Relaxed structures from a DFT study of S substituting for Ni at the Σ7 (321)[-111] symmetric tilt grain boundary in CsCl-type NiAl

They can include metastable forms and reference structures, such as a clean host or a free molecule. Learned potentials proposed many of the starting structures, and made any amorphous part.

A periodic cell (Al102Ni101S), relaxed in r2SCAN with the first 30 atoms held:
204
Lattice="8.267 -6.1864 0 6.6136 6.1864 0 0 0 26.4882" pbc="T T T"
Ni 4.889 -1.065 0.619
Ni 9.85 -1.065 0.619
Al 2.415 -1.02 0.623
Al 7.375 -1.02 0.623
Al 12.336 -1.02 0.623
Ni 6.543 5.121 0.619
Al 7.396 -4.945 1.087
Al 4.09 1.241 1.087
Al 9.05 1.241 1.087
Ni 1.607 1.285 1.193
Ni 6.567 1.285 1.193
Ni 11.527 1.285 1.193
Al 2.444 1.019 24.663
Al 7.404 1.019 24.663
Al 12.364 1.019 24.663
Ni 3.351 -1.249 24.97
Al 5.839 -1.201 24.968
Ni 8.311 -1.249 24.97
Al 10.8 -1.201 24.968
Ni 13.272 -1.249 24.97
Al 7.493 4.985 24.968
Ni 8.145 -5.233 25.117
Ni 4.839 0.953 25.117
Ni 9.799 0.953 25.117
Ni 6.596 -3.211 26.038
Al 9.125 -3.242 26.006
Al 5.818 2.944 26.006
Al 10.779 2.944 26.006
Ni 3.29 2.975 26.038
Ni 8.25 2.975 26.038
Al 4.004 -2.752 2.128
Ni 6.439 -2.788 2.059
Ni 11.393 -2.785 2.056
Al 8.961 -2.749 2.127
Al 5.657 3.435 2.124
Ni 8.09 3.401 2.064
Al 0.779 -0.511 2.783
Ni 3.275 -0.481 2.768
Al 5.74 -0.514 2.791
Ni 8.235 -0.479 2.767
Al 10.699 -0.508 2.789
Ni 13.196 -0.477 2.764
Ni 8.162 -4.524 3.51
Al 2.387 1.663 3.535
Ni 4.851 1.661 3.507
Al 7.346 1.656 3.539
Ni 9.817 1.661 3.52
Al 12.307 1.661 3.544
Ni 4.902 -2.315 4.341
Al 7.362 -2.304 4.304
Ni 9.855 -2.305 4.34
Al 12.319 -2.301 4.285
Ni 6.556 3.875 4.333
Al 9.019 3.884 4.301
Ni 1.604 -0.094 5.039
Al 4.079 -0.103 5.072
Ni 6.555 -0.105 5.067
Al 9.036 -0.1 5.071
Ni 11.522 -0.1 5.064
Al 13.997 -0.097 5.059
Ni 6.561 -4.087 5.839
Al 9.038 -4.086 5.822
Ni 3.255 2.11 5.821
Al 5.727 2.089 5.816
Ni 8.214 2.103 5.827
Al 10.693 2.099 5.846
Ni 4.92 4.297 6.539
Ni 3.256 -1.885 6.586
Al 5.749 -1.887 6.607
Ni 8.246 -1.894 6.589
Al 10.715 -1.869 6.61
Al 7.406 4.317 6.598
Ni 8.197 -5.835 7.326
Al 2.416 0.331 7.308
Al 7.386 0.319 7.332
Al 12.337 0.323 7.344
Ni 4.899 0.321 7.37
Ni 9.847 0.327 7.355
Al 7.402 -3.65 8.133
Ni 9.89 -3.625 8.133
Al 4.102 2.545 8.101
Ni 6.573 2.529 8.099
Al 9.052 2.531 8.114
Ni 4.94 -3.641 8.187
Al 5.752 4.745 8.788
Ni 6.645 -1.463 8.87
Ni 11.568 -1.481 8.924
Al 4.139 -1.446 8.876
Al 9.092 -1.441 8.918
Ni 8.283 4.764 8.906
Ni 3.241 0.761 9.532
Al 9.067 -5.382 9.588
Al 5.728 0.701 9.62
Ni 8.164 0.71 9.613
Al 10.685 0.711 9.59
Ni 13.146 0.736 9.614
Ni 8.24 -3.134 10.426
Ni 9.918 2.949 10.385
Ni 4.976 3.042 10.38
Al 7.465 2.989 10.375
Al 10.721 -3.244 10.466
Al 5.751 -3.059 10.498
Ni 6.557 5.139 10.952
Al 2.667 -1.048 11.159
Ni 9.963 -1.057 11.272
Al 7.411 -1.007 11.365
Al 12.385 -1.032 11.358
Al 7.377 -4.965 11.734
Al 4.123 1.239 11.7
Ni 11.517 1.205 11.737
Ni 6.585 1.284 11.747
Al 9.071 1.149 11.77
Ni 5.071 -0.916 12.014
S 0.979 -0.14 12.61
Al 9.126 -2.844 12.732
Al 5.787 3.361 12.726
Al 4.105 -2.946 12.77
Ni 6.695 -2.94 12.818
Ni 11.625 -2.915 12.817
Ni 8.286 3.194 12.788
Al 12.436 1.035 13.901
Ni 4.988 1.083 13.869
Al 7.483 1.056 13.888
Ni 9.986 1.098 13.927
Al 2.549 1.187 13.883
Ni 8.255 -4.913 13.966
Al 5.817 -1.227 14.379
Al 10.751 -1.197 14.356
Ni 3.344 -1.259 14.494
Ni 8.292 -1.228 14.512
Ni 13.18 -1.317 14.582
Al 7.433 4.908 14.61
Ni 8.423 2.806 15.346
Ni 6.748 -3.371 15.379
Al 9.209 -3.34 15.418
Ni 3.448 2.822 15.392
Al 5.88 2.763 15.384
Al 10.859 2.783 15.416
Ni 6.628 0.517 16.038
Ni 1.689 0.569 16.049
Al 4.167 0.532 16.066
Al 9.124 0.539 16.081
Ni 11.586 0.505 16.067
Al 14.077 0.528 16.101
Al 2.563 -1.627 16.836
Ni 5.063 -1.641 16.806
Al 7.518 -1.63 16.844
Ni 10.01 -1.624 16.832
Al 12.466 -1.64 16.889
Ni 6.673 4.524 16.872
Al 5.853 -3.868 17.606
Ni 8.323 -3.852 17.643
Al 2.551 2.329 17.617
Ni 5.024 2.322 17.636
Al 7.511 2.313 17.594
Ni 9.975 2.323 17.634
Ni 3.377 0.117 18.347
Al 0.894 0.117 18.367
Al 5.852 0.111 18.361
Ni 8.332 0.112 18.352
Al 10.81 0.116 18.38
Ni 13.291 0.118 18.369
Al 4.202 -2.087 19.129
Ni 6.678 -2.097 19.13
Al 9.16 -2.084 19.145
Ni 8.328 4.086 19.122
Ni 11.632 -2.101 19.157
Al 5.85 4.095 19.161
Al 7.491 -4.306 19.913
Ni 9.958 -4.29 19.89
Al 4.186 1.874 19.91
Ni 6.658 1.886 19.882
Al 9.144 1.876 19.907
Ni 11.615 1.896 19.885
Al 2.575 -0.334 20.61
Al 7.535 -0.334 20.615
Al 12.496 -0.33 20.624
Ni 5.068 -0.322 20.66
Ni 10.029 -0.32 20.674
Ni 6.726 5.872 20.67
Al 5.857 -2.541 21.413
Al 10.815 -2.541 21.425
Al 7.512 3.645 21.411
Ni 8.339 -2.58 21.463
Ni 5.03 3.603 21.465
Ni 9.993 3.607 21.453
Al 9.123 -4.778 22.238
Ni 6.602 -4.745 22.18
Ni 3.295 1.438 22.176
Al 5.817 1.405 22.231
Ni 8.256 1.44 22.174
Al 10.776 1.41 22.233
Ni 1.832 -0.768 22.855
Ni 6.792 -0.769 22.856
Ni 11.753 -0.763 22.861
Al 4.253 -0.715 22.889
Al 9.213 -0.711 22.894
Al 5.908 5.472 22.891
Al 7.473 -3.121 23.742
Ni 4.99 -3.023 23.669
Ni 9.949 -3.026 23.674
Al 4.167 3.063 23.742
Al 9.127 3.066 23.738
Ni 6.642 3.162 23.666

A periodic cell (Al102Ni101S), relaxed in r2SCAN with the first 30 atoms held:
204
Lattice="8.267 -6.1864 0 6.6136 6.1864 0 0 0 26.4882" pbc="T T T"
Ni 4.889 -1.065 0.619
Ni 9.85 -1.065 0.619
Al 2.415 -1.02 0.623
Al 7.375 -1.02 0.623
Al 12.336 -1.02 0.623
Ni 6.543 5.121 0.619
Al 7.396 -4.945 1.087
Al 4.09 1.241 1.087
Al 9.05 1.241 1.087
Ni 1.607 1.285 1.193
Ni 6.567 1.285 1.193
Ni 11.527 1.285 1.193
Al 2.444 1.019 24.663
Al 7.404 1.019 24.663
Al 12.364 1.019 24.663
Ni 3.351 -1.249 24.97
Al 5.839 -1.201 24.968
Ni 8.311 -1.249 24.97
Al 10.8 -1.201 24.968
Ni 13.272 -1.249 24.97
Al 7.493 4.985 24.968
Ni 8.145 -5.233 25.117
Ni 4.839 0.953 25.117
Ni 9.799 0.953 25.117
Ni 6.596 -3.211 26.038
Al 9.125 -3.242 26.006
Al 5.818 2.944 26.006
Al 10.779 2.944 26.006
Ni 3.29 2.975 26.038
Ni 8.25 2.975 26.038
Ni 6.428 -2.78 2.06
Ni 11.39 -2.78 2.064
Al 3.993 -2.744 2.128
Al 8.956 -2.744 2.128
Al 5.649 3.44 2.132
Ni 8.084 3.402 2.061
Al 0.769 -0.505 2.788
Ni 3.263 -0.47 2.773
Al 5.729 -0.499 2.793
Ni 8.226 -0.467 2.766
Al 10.69 -0.502 2.788
Ni 13.185 -0.472 2.771
Ni 8.14 -4.514 3.506
Al 2.371 1.671 3.542
Ni 4.839 1.674 3.526
Al 7.331 1.672 3.549
Ni 9.801 1.672 3.514
Al 12.291 1.673 3.541
Ni 4.875 -2.293 4.344
Al 7.342 -2.285 4.298
Ni 9.839 -2.291 4.343
Al 12.307 -2.288 4.306
Ni 6.537 3.89 4.348
Al 8.998 3.893 4.306
Ni 1.581 -0.093 5.054
Al 4.059 -0.084 5.083
Ni 6.541 -0.079 5.069
Al 9.015 -0.078 5.071
Ni 11.503 -0.078 5.056
Al 13.978 -0.082 5.076
Ni 6.53 -4.061 5.83
Al 9.001 -4.08 5.811
Ni 3.224 2.122 5.832
Ni 8.182 2.124 5.849
Al 10.662 2.117 5.837
Al 5.703 2.118 5.854
Ni 3.25 -1.879 6.594
Ni 8.21 -1.869 6.575
Al 5.722 -1.849 6.605
Al 10.686 -1.843 6.606
Ni 4.894 4.337 6.59
Al 7.373 4.329 6.619
Al 2.386 0.342 7.319
Al 7.346 0.36 7.348
Al 12.303 0.367 7.33
Ni 8.168 -5.839 7.375
Ni 4.858 0.341 7.391
Ni 9.812 0.361 7.351
Al 7.362 -3.621 8.113
Ni 9.824 -3.625 8.082
Al 4.059 2.56 8.101
Al 9.01 2.557 8.14
Ni 4.885 -3.577 8.166
Ni 6.536 2.6 8.196
Al 4.091 -1.403 8.944
Ni 6.6 -1.435 8.861
Al 9.052 -1.404 8.883
Ni 11.574 -1.404 8.89
Al 5.75 4.804 8.921
Ni 8.269 4.764 8.884
Al 8.975 -5.451 9.63
Al 5.676 0.718 9.638
Ni 8.116 0.747 9.63
Ni 3.144 0.762 9.57
Al 10.632 0.78 9.583
Ni 13.057 0.836 9.585
Al 10.691 -3.164 10.295
Ni 8.215 -3.134 10.386
Ni 4.921 3.019 10.359
Ni 9.864 3.031 10.414
Al 5.72 -3.048 10.491
Al 7.402 3.15 10.485
Ni 9.976 -1.019 11.2
Al 7.407 -1.001 11.325
Al 12.495 -0.949 11.267
Al 2.506 -0.991 11.37
Al 7.39 -4.948 11.734
Al 4.071 1.249 11.723
Ni 1.611 1.305 11.729
Ni 6.566 1.276 11.746
Al 9.042 1.173 11.761
Ni 11.471 1.228 11.76
Ni 5.079 -0.887 11.984
Ni 6.779 5.306 12.031
Ni 11.493 -2.732 12.485
Al 9.055 -2.824 12.72
Al 5.764 3.286 12.681
Al 4.109 -2.876 12.76
Ni 6.655 -2.912 12.792
Ni 8.278 3.233 12.823
Al 10.659 -0.837 13.769
Al 2.503 0.907 13.843
Ni 8.369 -5.027 13.887
Ni 5.044 0.99 13.912
Al 7.495 1.023 13.901
Al 12.477 1.176 13.888
Ni 9.912 1.357 13.926
Ni 13.189 -1.158 14.308
Al 5.867 -1.259 14.398
Al 7.439 4.935 14.404
Ni 3.361 -1.256 14.517
S 3.919 2.961 14.461
Ni 8.365 -1.283 14.573
Ni 6.816 -3.377 15.365
Al 9.262 -3.4 15.402
Ni 8.443 2.837 15.384
Al 6.019 2.705 15.476
Al 10.916 2.802 15.453
Ni 11.58 0.391 15.939
Ni 1.681 0.471 16.042
Al 14.084 0.495 16.034
Al 4.203 0.487 16.112
Ni 6.657 0.457 16.076
Al 9.157 0.526 16.067
Al 12.472 -1.719 16.762
Ni 6.722 4.515 16.823
Al 2.587 -1.651 16.869
Ni 5.093 -1.676 16.852
Al 7.541 -1.67 16.873
Ni 9.989 -1.65 16.877
Al 5.895 -3.925 17.581
Ni 8.369 -3.891 17.611
Al 2.59 2.301 17.564
Al 7.559 2.293 17.639
Ni 10.013 2.316 17.643
Ni 5.082 2.298 17.693
Ni 3.39 0.12 18.348
Ni 8.373 0.084 18.341
Al 10.853 0.098 18.33
Ni 13.328 0.06 18.318
Al 0.91 0.087 18.363
Al 5.884 0.083 18.39
Al 4.224 -2.099 19.143
Ni 6.694 -2.139 19.145
Al 9.178 -2.116 19.143
Ni 11.655 -2.126 19.084
Al 5.881 4.077 19.145
Ni 8.357 4.078 19.154
Al 7.512 -4.344 19.889
Ni 9.982 -4.316 19.868
Al 4.202 1.861 19.922
Ni 6.672 1.863 19.9
Al 9.168 1.856 19.91
Ni 11.638 1.87 19.864
Al 7.557 -0.355 20.614
Al 12.512 -0.357 20.593
Al 2.593 -0.339 20.616
Ni 10.057 -0.341 20.643
Ni 5.086 -0.338 20.68
Ni 6.74 5.845 20.669
Al 5.867 -2.563 21.414
Ni 8.348 -2.6 21.449
Al 10.831 -2.555 21.398
Al 7.521 3.631 21.422
Ni 10.001 3.602 21.45
Ni 5.041 3.597 21.464
Ni 6.611 -4.763 22.162
Al 9.132 -4.788 22.227
Ni 3.306 1.434 22.184
Al 5.823 1.396 22.245
Ni 8.255 1.433 22.164
Al 10.784 1.398 22.22
Ni 11.757 -0.776 22.847
Ni 1.837 -0.773 22.855
Ni 6.801 -0.784 22.856
Al 4.259 -0.726 22.892
Al 9.221 -0.721 22.88
Al 5.912 5.466 22.89
Al 7.479 -3.131 23.735
Ni 4.994 -3.033 23.668
Ni 9.954 -3.026 23.662
Al 4.17 3.066 23.74
Al 9.132 3.057 23.736
Ni 6.646 3.159 23.675

A periodic cell (Al102Ni101S), relaxed in r2SCAN with the first 30 atoms held:
204
Lattice="8.267 -6.1864 0 6.6136 6.1864 0 0 0 26.4882" pbc="T T T"
Ni 4.889 -1.065 0.619
Ni 9.85 -1.065 0.619
Al 2.415 -1.02 0.623
Al 7.375 -1.02 0.623
Al 12.336 -1.02 0.623
Ni 6.543 5.121 0.619
Al 7.396 -4.945 1.087
Al 4.09 1.241 1.087
Al 9.05 1.241 1.087
Ni 1.607 1.285 1.193
Ni 6.567 1.285 1.193
Ni 11.527 1.285 1.193
Al 2.444 1.019 24.663
Al 7.404 1.019 24.663
Al 12.364 1.019 24.663
Ni 3.351 -1.249 24.97
Al 5.839 -1.201 24.968
Ni 8.311 -1.249 24.97
Al 10.8 -1.201 24.968
Ni 13.272 -1.249 24.97
Al 7.493 4.985 24.968
Ni 8.145 -5.233 25.117
Ni 4.839 0.953 25.117
Ni 9.799 0.953 25.117
Ni 6.596 -3.211 26.038
Al 9.125 -3.242 26.006
Al 5.818 2.944 26.006
Al 10.779 2.944 26.006
Ni 3.29 2.975 26.038
Ni 8.25 2.975 26.038
Ni 6.432 -2.78 2.064
Ni 11.395 -2.779 2.071
Al 3.996 -2.742 2.127
Al 8.96 -2.742 2.135
Al 5.65 3.445 2.132
Ni 8.086 3.408 2.06
Al 0.771 -0.497 2.791
Ni 3.267 -0.464 2.768
Al 5.73 -0.498 2.788
Ni 8.226 -0.465 2.767
Al 10.691 -0.501 2.793
Ni 13.187 -0.47 2.773
Ni 8.146 -4.511 3.52
Ni 4.843 1.68 3.518
Al 7.334 1.68 3.541
Ni 9.802 1.677 3.515
Al 12.294 1.675 3.546
Al 2.374 1.676 3.552
Ni 4.879 -2.286 4.339
Al 7.349 -2.281 4.305
Al 12.311 -2.281 4.318
Ni 6.538 3.9 4.349
Al 9.002 3.908 4.3
Ni 9.845 -2.291 4.36
Ni 6.54 -0.065 5.049
Ni 1.579 -0.08 5.064
Al 4.057 -0.07 5.076
Al 9.018 -0.077 5.071
Ni 11.5 -0.073 5.066
Al 13.977 -0.079 5.085
Ni 6.533 -4.056 5.838
Al 9.01 -4.069 5.843
Al 5.706 2.131 5.85
Ni 8.194 2.137 5.824
Al 10.667 2.125 5.836
Ni 3.228 2.136 5.853
Ni 3.252 -1.859 6.583
Ni 8.221 -1.857 6.592
Al 5.725 -1.835 6.59
Al 10.693 -1.84 6.631
Ni 4.904 4.331 6.616
Al 7.379 4.34 6.622
Al 2.384 0.363 7.331
Al 7.343 0.376 7.31
Al 12.304 0.365 7.339
Ni 8.16 -5.839 7.384
Ni 4.85 0.369 7.371
Ni 9.807 0.364 7.358
Al 7.373 -3.62 8.109
Al 4.065 2.579 8.139
Al 9.028 2.579 8.12
Ni 4.895 -3.564 8.155
Ni 9.843 -3.599 8.163
Ni 6.558 2.608 8.194
Ni 6.625 -1.418 8.82
Al 4.109 -1.366 8.92
Al 9.071 -1.391 8.923
Ni 11.586 -1.405 8.936
Ni 8.288 4.769 8.888
Al 5.753 4.808 8.961
Al 8.987 -5.466 9.625
Ni 3.143 0.798 9.578
Al 5.672 0.752 9.604
Ni 8.101 0.794 9.559
Al 10.643 0.767 9.579
Ni 13.075 0.836 9.588
Ni 8.22 -3.184 10.384
Al 5.758 -3.011 10.443
Ni 4.915 3.049 10.424
Ni 9.925 3.083 10.384
Al 10.713 -3.066 10.454
Al 7.399 3.182 10.485
Al 7.408 -0.998 11.204
Al 2.539 -0.999 11.397
Al 12.434 -0.996 11.443
Al 9.055 1.293 11.637
Al 7.404 -4.995 11.723
Al 4.109 1.199 11.717
Ni 1.647 1.27 11.713
Ni 6.596 1.265 11.705
Ni 11.565 1.332 11.675
Ni 5.122 -0.93 11.95
Ni 6.787 5.26 11.982
Al 9.066 -3.023 12.761
Ni 11.63 -3.004 12.817
Al 4.134 -2.897 12.764
Ni 6.658 -2.95 12.765
Al 5.782 3.238 12.752
Ni 8.309 3.215 12.813
S 9.311 -0.662 12.892
Al 12.472 1.034 13.846
Ni 8.339 -5.159 13.874
Al 2.553 0.987 13.863
Ni 5.048 1.041 13.873
Al 7.492 1.032 13.874
Ni 10.03 1.232 13.86
Al 5.81 -1.266 14.376
Ni 13.275 -1.277 14.355
Al 7.49 4.918 14.382
Ni 3.347 -1.295 14.479
Al 10.888 -1.311 14.54
Ni 8.221 -1.43 14.623
Ni 3.493 2.729 15.335
Al 9.228 -3.499 15.424
Ni 6.775 -3.443 15.355
Al 5.912 2.737 15.393
Ni 8.434 2.75 15.351
Al 10.884 2.771 15.425
Ni 1.71 0.45 16.033
Ni 6.679 0.452 16.029
Ni 11.63 0.506 16.025
Al 4.205 0.485 16.06
Al 9.163 0.506 16.093
Al 14.115 0.476 16.052
Al 2.584 -1.685 16.831
Ni 5.07 -1.673 16.825
Ni 10.022 -1.686 16.806
Al 12.515 -1.678 16.813
Ni 6.738 4.492 16.799
Al 7.528 -1.702 16.892
Al 5.88 -3.908 17.604
Al 2.576 2.274 17.589
Ni 5.041 2.29 17.618
Al 7.53 2.277 17.591
Ni 9.998 2.298 17.646
Ni 8.346 -3.926 17.651
Ni 3.39 0.075 18.336
Ni 13.318 0.071 18.332
Al 0.915 0.062 18.353
Al 5.871 0.08 18.359
Ni 8.346 0.082 18.36
Al 10.834 0.077 18.35
Al 4.222 -2.118 19.138
Al 9.183 -2.126 19.133
Ni 11.653 -2.128 19.108
Ni 8.356 4.047 19.133
Al 5.875 4.062 19.122
Ni 6.694 -2.138 19.151
Al 7.505 -4.352 19.91
Ni 9.977 -4.336 19.877
Al 4.201 1.846 19.894
Al 9.16 1.842 19.908
Ni 6.672 1.859 19.876
Ni 11.628 1.86 19.882
Al 2.594 -0.361 20.607
Al 7.552 -0.36 20.616
Al 12.513 -0.364 20.602
Ni 5.087 -0.348 20.662
Ni 10.05 -0.35 20.66
Ni 6.742 5.829 20.657
Al 5.865 -2.569 21.418
Ni 8.349 -2.608 21.45
Al 10.83 -2.569 21.4
Ni 5.044 3.581 21.447
Al 7.52 3.615 21.409
Ni 10 3.581 21.455
Ni 6.609 -4.77 22.176
Al 9.131 -4.801 22.231
Ni 3.304 1.421 22.168
Al 5.825 1.39 22.229
Ni 8.266 1.419 22.178
Al 10.784 1.386 22.235
Ni 1.836 -0.788 22.849
Ni 11.758 -0.791 22.847
Ni 6.798 -0.784 22.854
Al 4.258 -0.731 22.885
Al 9.22 -0.736 22.883
Al 5.911 5.45 22.882
Al 7.479 -3.13 23.737
Ni 4.992 -3.033 23.67
Ni 9.954 -3.031 23.662
Al 4.172 3.057 23.735
Al 9.132 3.056 23.739
Ni 6.647 3.155 23.668

A slab (Al102Ni101S), relaxed in r2SCAN with the first 30 atoms held:
204
Lattice="8.267 -6.1864 0 6.6136 6.1864 0 0 0 38.38" pbc="T T F"
Al 2.469 1.008 17.353
Al 7.429 1.008 17.353
Al 12.389 1.008 17.353
Ni 3.372 -1.266 17.664
Ni 8.333 -1.266 17.664
Ni 13.293 -1.266 17.664
Al 5.861 -1.213 17.665
Al 10.822 -1.213 17.665
Al 7.515 4.973 17.665
Ni 8.164 -5.253 17.869
Ni 4.858 0.933 17.869
Ni 9.818 0.933 17.869
Al 9.157 -3.253 18.703
Ni 6.627 -3.219 18.742
Al 5.85 2.933 18.703
Al 10.81 2.933 18.703
Ni 3.32 2.967 18.742
Ni 8.281 2.967 18.742
Ni 4.914 -1.077 19.807
Ni 9.875 -1.077 19.807
Al 2.439 -1.022 19.806
Al 7.399 -1.022 19.806
Al 12.36 -1.022 19.806
Ni 6.568 5.109 19.807
Al 7.417 -4.951 20.29
Al 4.11 1.235 20.29
Al 9.071 1.235 20.29
Ni 1.628 1.28 20.394
Ni 6.588 1.28 20.394
Ni 11.548 1.28 20.394
S 4.219 -0.393 5.471
Al 12.505 0.939 6.499
Al 2.623 0.961 6.487
Al 7.672 0.972 6.524
Ni 8.319 -5.307 6.63
Ni 10.025 0.864 6.655
Al 10.843 -1.286 7.112
Al 5.836 -1.155 7.059
Al 7.487 4.912 7.139
Ni 3.317 -1.293 7.333
Ni 8.314 -1.177 7.286
Ni 13.304 -1.212 7.331
Al 9.172 -3.414 7.8
Ni 6.727 -3.368 7.902
Al 5.826 2.73 7.862
Al 10.836 2.738 7.871
Ni 3.38 2.777 8.011
Ni 8.343 2.758 7.956
Ni 1.754 0.574 8.731
Al 4.224 0.557 8.727
Ni 6.684 0.559 8.725
Al 9.185 0.529 8.799
Ni 11.645 0.537 8.78
Al 14.133 0.545 8.774
Ni 5.068 -1.666 9.395
Al 2.557 -1.682 9.513
Al 7.525 -1.673 9.485
Ni 9.994 -1.713 9.46
Al 12.481 -1.672 9.515
Ni 6.693 4.478 9.495
Al 5.884 -3.867 10.216
Ni 8.383 -3.88 10.236
Al 7.535 2.296 10.248
Al 2.573 2.303 10.261
Ni 5.063 2.299 10.27
Ni 10.028 2.289 10.277
Al 0.913 0.086 11.017
Ni 3.393 0.09 11.02
Al 5.866 0.083 11.014
Ni 8.341 0.066 11.02
Al 10.827 0.075 11.039
Ni 13.308 0.095 11.027
Al 4.23 -2.111 11.778
Ni 6.695 -2.123 11.756
Al 9.182 -2.12 11.802
Ni 11.66 -2.131 11.799
Al 5.876 4.073 11.808
Ni 8.357 4.057 11.778
Al 7.525 -4.323 12.547
Ni 6.686 1.866 12.548
Ni 11.655 1.876 12.542
Ni 9.994 -4.319 12.557
Al 9.176 1.847 12.557
Al 4.216 1.852 12.56
Al 2.594 -0.36 13.284
Al 7.551 -0.364 13.286
Al 12.513 -0.355 13.29
Ni 5.081 -0.338 13.332
Ni 10.042 -0.344 13.341
Ni 6.736 5.858 13.33
Al 5.886 -2.557 14.07
Ni 8.367 -2.605 14.132
Al 10.843 -2.56 14.088
Ni 5.055 3.584 14.131
Al 7.536 3.628 14.078
Ni 10.017 3.586 14.114
Ni 6.634 -4.758 14.834
Ni 3.327 1.421 14.839
Ni 8.284 1.424 14.835
Al 9.155 -4.798 14.903
Al 5.848 1.386 14.899
Al 10.809 1.392 14.892
Ni 1.854 -0.794 15.537
Ni 6.815 -0.797 15.537
Ni 11.776 -0.788 15.541
Al 4.276 -0.735 15.571
Al 9.237 -0.73 15.576
Al 5.931 5.457 15.573
Ni 5.025 -3.037 16.342
Ni 6.678 3.15 16.343
Al 7.507 -3.149 16.429
Ni 9.985 -3.041 16.352
Al 4.201 3.036 16.43
Al 9.161 3.038 16.425
Al 4.008 -2.75 21.327
Ni 6.446 -2.78 21.261
Al 8.968 -2.751 21.327
Ni 11.406 -2.78 21.26
Al 5.661 3.436 21.327
Ni 8.099 3.407 21.261
Al 0.785 -0.502 21.992
Ni 3.28 -0.479 21.967
Al 5.745 -0.502 21.992
Ni 8.241 -0.479 21.967
Al 10.705 -0.502 21.992
Ni 13.201 -0.479 21.967
Ni 8.152 -4.515 22.727
Ni 4.846 1.672 22.727
Ni 9.806 1.672 22.727
Al 2.381 1.669 22.752
Al 7.341 1.669 22.752
Al 12.301 1.669 22.752
Ni 4.89 -2.286 23.544
Al 7.353 -2.287 23.516
Ni 9.85 -2.286 23.544
Al 12.313 -2.287 23.516
Ni 6.543 3.901 23.544
Al 9.006 3.899 23.516
Ni 1.588 -0.087 24.287
Al 4.059 -0.08 24.293
Ni 6.548 -0.087 24.287
Al 9.02 -0.08 24.293
Ni 11.509 -0.087 24.286
Al 13.98 -0.08 24.293
Al 8.999 -4.068 25.036
Al 5.692 2.119 25.036
Al 10.652 2.119 25.035
Ni 6.522 -4.063 25.052
Ni 3.215 2.124 25.052
Ni 8.175 2.124 25.052
Ni 3.23 -1.849 25.815
Al 5.71 -1.846 25.832
Ni 8.19 -1.849 25.815
Al 10.67 -1.846 25.832
Ni 4.883 4.338 25.815
Al 7.364 4.34 25.832
Ni 8.175 -5.824 26.602
Al 2.394 0.36 26.588
Ni 4.868 0.362 26.603
Al 7.354 0.36 26.588
Ni 9.828 0.362 26.602
Al 12.315 0.361 26.588
Ni 4.844 -3.621 27.324
Al 7.335 -3.62 27.34
Ni 9.804 -3.621 27.324
Al 4.028 2.566 27.34
Ni 6.497 2.566 27.324
Al 8.988 2.566 27.34
Al 4.059 -1.401 28.136
Ni 6.552 -1.397 28.136
Al 9.019 -1.401 28.136
Ni 11.512 -1.397 28.136
Al 5.713 4.786 28.136
Ni 8.205 4.79 28.136
Al 9.002 -5.381 28.885
Ni 3.227 0.773 28.906
Al 5.696 0.805 28.885
Ni 8.187 0.774 28.906
Al 10.656 0.805 28.885
Ni 13.147 0.774 28.906
Al 5.675 -3.17 29.576
Ni 8.148 -3.156 29.598
Al 10.635 -3.17 29.576
Ni 4.842 3.031 29.598
Al 7.329 3.016 29.576
Ni 9.802 3.031 29.598
Ni 4.908 -0.939 30.439
Ni 9.868 -0.939 30.439
Ni 6.561 5.248 30.439
Al 2.397 -0.942 30.557
Al 7.357 -0.942 30.557
Al 12.317 -0.942 30.557
Ni 1.57 1.299 31.058
Ni 6.531 1.299 31.058
Ni 11.491 1.299 31.058
Al 7.363 -4.969 31.259
Al 4.056 1.217 31.259
Al 9.016 1.217 31.259
Ni 6.453 -2.83 31.722
Ni 11.414 -2.83 31.722
Ni 8.107 3.357 31.722
Al 4.019 -2.767 31.887
Al 8.979 -2.767 31.887
Al 5.673 3.42 31.887
